Relaxed structures: P4/nmm BaHCl(101) on C2/m CuNbO3(021)

2 cells of BaHCl(101) on 1 of CuNbO3(021), with [010] along [1-12]; the film is strained by +4.1% and −2.3% in the plane and −0.4% along its normal. The learned potential PET-MAD placed the film on the substrate, for up to three pairs of terminations. DFT then relaxed up to 6 Å on each side of the interface, with the rest of the substrate held and the rest of the film rigid, and the same atoms of each slab alone.

The interface (20 Ba, 20 Cl, 28 Cu, 20 H, 28 Nb and 84 O atoms), relaxed in r2SCAN+rVV10:
200
Lattice="9.0895 0 0 -4.417 8.2236 0 0 0 57.6" pbc="T T F"
O -1.269 3.299 7.271
O 4.749 2.511 7.534
O 2.204 0.857 7.878
Cu 8.178 1.591 7.961
Cu 5.404 0.882 8.15
O -2.238 6.21 8.317
O 4.288 8.059 8.509
Nb -1.407 4.525 8.6
O 3.634 5.245 8.721
O 1.595 7.497 8.8
Nb 4.434 3.556 8.956
Nb -2.872 7.988 9.019
O 0.232 4.67 9.362
O 6.231 3.745 9.718
Nb 3.035 6.884 9.69
Cu 0.566 2.957 9.899
O 3.445 2.561 10.094
Cu 6.821 2.005 10.201
O -1.31 7.978 10.407
O 1.011 1.261 10.468
O 4.927 7.025 10.796
O 7.333 0.363 10.904
O 2.406 5.823 11.26
Cu -0.698 6.459 11.299
Nb 3.016 1.336 11.609
Cu 5.609 5.618 11.729
Nb -0.176 0.466 12.037
O -0.08 4.903 12.127
O 2.255 3.08 12.304
O 4.619 1.316 12.447
O 6.198 4.105 12.524
O -0.6 2.197 12.664
O 1.749 0.437 12.778
Nb 1.827 4.814 12.772
Cu 0.687 7.962 13.181
Nb -1.312 3.885 13.356
Cu -1.975 7.111 13.546
O 3.932 7.612 13.463
O 3.426 4.923 13.977
O 1.369 6.482 14.018
O 0.699 4.045 14.411
O -1.359 5.605 14.452
Cu 4.043 3.417 14.883
O 7.224 2.916 14.966
Nb 3.38 6.643 15.073
Cu 1.381 2.566 15.248
O 4.736 1.867 15.65
Nb 0.241 5.715 15.657
O 7.084 0.107 15.766
O 1.931 1.037 16.028
O 4.928 6.494 15.971
O -0.225 7.423 16.233
Nb 6.618 1.816 16.341
O 2.123 5.664 16.348
Cu 5.478 4.965 16.751
Nb 3.479 0.888 16.925
O -0.365 4.615 17.033
Cu 2.816 4.114 17.115
O -0.872 1.926 17.546
O 6.16 3.485 17.587
O 5.49 1.048 17.98
O 3.433 2.607 18.022
Cu 8.834 0.42 18.453
O -1.49 8.142 18.535
Nb -0.918 3.646 18.643
Cu 1.755 7.792 18.817
Nb 5.032 2.717 19.227
O 5.11 7.093 19.22
O -1.631 5.334 19.335
O 0.63 3.496 19.54
O 2.306 6.263 19.597
O 4.567 4.426 19.802
O 6.915 2.666 19.917
Nb -2.097 7.043 19.91
Cu 1.18 1.968 20.32
Nb 3.854 6.114 20.494
O 4.426 1.618 20.602
Cu 7.608 1.117 20.684
O -0.497 7.152 21.115
O 1.862 0.488 21.157
O -3.224 6.275 21.55
O 3.807 7.834 21.591
Cu 0.12 5.646 22.022
O 3.301 5.145 22.104
Nb 3.873 0.649 22.212
Cu -2.543 4.795 22.386
O 0.812 4.096 22.789
Nb -3.682 7.944 22.796
O 3.161 2.337 22.904
O 5.421 0.499 23.109
O 7.098 3.266 23.166
O 0.269 1.429 23.371
Nb 2.695 4.045 23.48
O -1.8 7.893 23.486
Cu 1.555 7.194 23.889
Nb -0.444 3.117 24.064
O 4.801 6.844 24.171
Cu -1.107 6.343 24.254
O 4.295 4.155 24.684
O 2.237 5.714 24.726
O 1.567 3.277 25.119
O -0.491 4.837 25.16
Cu 4.911 2.649 25.591
O -0.997 2.148 25.674
Nb 4.248 5.875 25.781
Cu 2.249 1.798 25.956
O 5.604 1.099 26.358
Nb 1.099 4.902 26.408
O 3.54 7.565 26.513
O 2.772 0.186 26.557
O 5.794 5.668 26.676
O 0.669 6.639 26.929
O 3.005 4.863 27.029
Nb 7.488 1.076 27.074
Cu 6.382 4.157 27.448
Nb 4.293 0.151 27.513
Cu 3.642 3.285 27.786
O 0.553 3.807 27.83
O -0.06 1.065 28.318
O 7.058 2.721 28.325
O 6.279 0.276 28.702
O 4.207 1.771 28.692
O -0.76 7.269 29.031
Cu -4.08 7.686 29.175
Cu 2.436 6.901 29.341
Nb -0.09 2.786 29.451
O 5.657 6.003 29.739
O 2.743 5.204 29.84
Nb 5.769 1.799 30.039
Nb -1.552 6.145 30.223
O -0.589 4.533 30.261
O 1.304 2.149 30.387
O 7.67 1.799 30.625
O 5.095 3.511 30.761
Nb 4.203 5.211 30.892
O 5.14 0.823 31.364
Cu 2.059 0.82 31.513
Cu 8.143 0.125 31.582
O -1.579 7.128 31.718
O 4.295 6.585 32.151
Cl 2.631 4.133 32.718
H 7.464 0.752 33.02
Cl -2.067 4.197 32.988
H 2.296 1.06 33.078
Ba 4.842 2.144 33.674
Ba 0.203 2.392 33.92
Ba 2.665 6.805 34.333
Ba -2.084 6.903 34.292
H 0.325 8.037 34.824
H -4.247 8.156 34.998
Cl 4.8 4.874 35.68
Cl 0.308 4.977 35.682
Cl 2.513 1.876 36.158
Cl 7.01 1.865 36.182
H -1.977 6.959 36.938
H 2.594 6.958 36.93
Ba -4.23 8.178 37.644
Ba 0.311 8.162 37.584
Ba -1.993 4.556 37.963
Ba 2.552 4.556 37.963
H 0.29 5.801 38.731
H 4.835 5.801 38.731
Cl 0.251 2.633 39.318
Cl 4.796 2.633 39.318
Cl -1.957 7.87 39.992
Cl 2.587 7.87 39.992
H -1.997 4.696 40.589
H 2.548 4.696 40.589
Ba 0.286 5.946 41.351
Ba 4.831 5.946 41.351
Ba 2.517 2.337 41.682
Ba 7.062 2.337 41.682
H 0.256 3.583 42.45
H 4.801 3.583 42.45
Cl 0.217 0.414 43.037
Cl 4.762 0.414 43.037
Cl -1.992 5.651 43.711
Cl 2.553 5.651 43.711
H 2.514 2.477 44.309
H 7.058 2.477 44.309
Ba 0.252 3.728 45.07
Ba 4.796 3.728 45.07
Ba 2.487 0.099 45.426
Ba 7.032 0.099 45.426
H 0.228 1.335 46.143
H 4.772 1.335 46.143
Cl 0.316 6.419 46.805
Cl 4.861 6.419 46.805
Cl 2.523 3.376 47.369
Cl 7.068 3.376 47.369
H 2.481 0.23 48.173
H 7.025 0.23 48.173
Ba 0.21 1.451 48.732
Ba 4.755 1.451 48.732
Ba -1.959 5.99 49.266
Ba 2.586 5.99 49.266
H 0.323 7.369 49.951
H 4.867 7.369 49.951
Cl 0.306 4.065 50.347
Cl 4.851 4.065 50.347

The strained slab of P4/nmm BaHCl(101) alone (20 Ba, 20 Cl and 20 H atoms), relaxed in r2SCAN+rVV10:
60
Lattice="9.0895 0 0 -4.417 8.2236 0 0 0 30.72" pbc="T T F"
Cl -2.033 4.228 6.578
Cl 2.512 4.228 6.578
H 2.491 0.913 6.949
H 7.035 0.913 6.948
Ba 0.228 2.316 7.63
Ba 4.772 2.315 7.631
Ba -1.948 6.853 8.15
Ba 2.596 6.853 8.149
H -4.214 8.066 8.704
H 0.331 8.065 8.706
Cl 0.286 4.921 9.509
Cl 4.831 4.922 9.508
Cl 2.495 1.881 10.072
Cl 7.039 1.881 10.072
H -1.963 6.96 10.733
H 2.582 6.96 10.733
Ba -4.224 8.188 11.45
Ba 0.321 8.188 11.45
Ba -1.988 4.564 11.805
Ba 2.557 4.564 11.805
H 0.296 5.81 12.573
H 4.841 5.81 12.573
Cl 0.257 2.642 13.16
Cl 4.802 2.642 13.16
Cl -1.952 7.879 13.834
Cl 2.593 7.879 13.834
H -1.991 4.705 14.431
H 2.554 4.705 14.431
Ba 0.292 5.955 15.193
Ba 4.837 5.955 15.193
Ba 2.523 2.345 15.525
Ba 7.068 2.345 15.525
H 0.262 3.591 16.293
H 4.806 3.591 16.293
Cl 0.223 0.423 16.88
Cl 4.767 0.423 16.88
Cl -1.986 5.66 17.553
Cl 2.559 5.66 17.553
H 2.519 2.486 18.151
H 7.064 2.486 18.151
Ba 0.257 3.736 18.912
Ba 4.802 3.736 18.912
Ba 2.493 0.107 19.269
Ba 7.038 0.107 19.269
H 0.233 1.344 19.986
H 4.778 1.344 19.986
Cl 0.322 6.428 20.647
Cl 4.867 6.428 20.647
Cl 2.529 3.385 21.211
Cl 7.073 3.385 21.211
H 2.486 0.238 22.015
H 7.031 0.238 22.015
Ba 0.216 1.46 22.574
Ba 4.76 1.46 22.574
Ba -1.953 5.999 23.108
Ba 2.592 5.999 23.108
H 0.328 7.378 23.793
H 4.873 7.378 23.793
Cl 0.312 4.074 24.189
Cl 4.857 4.074 24.189
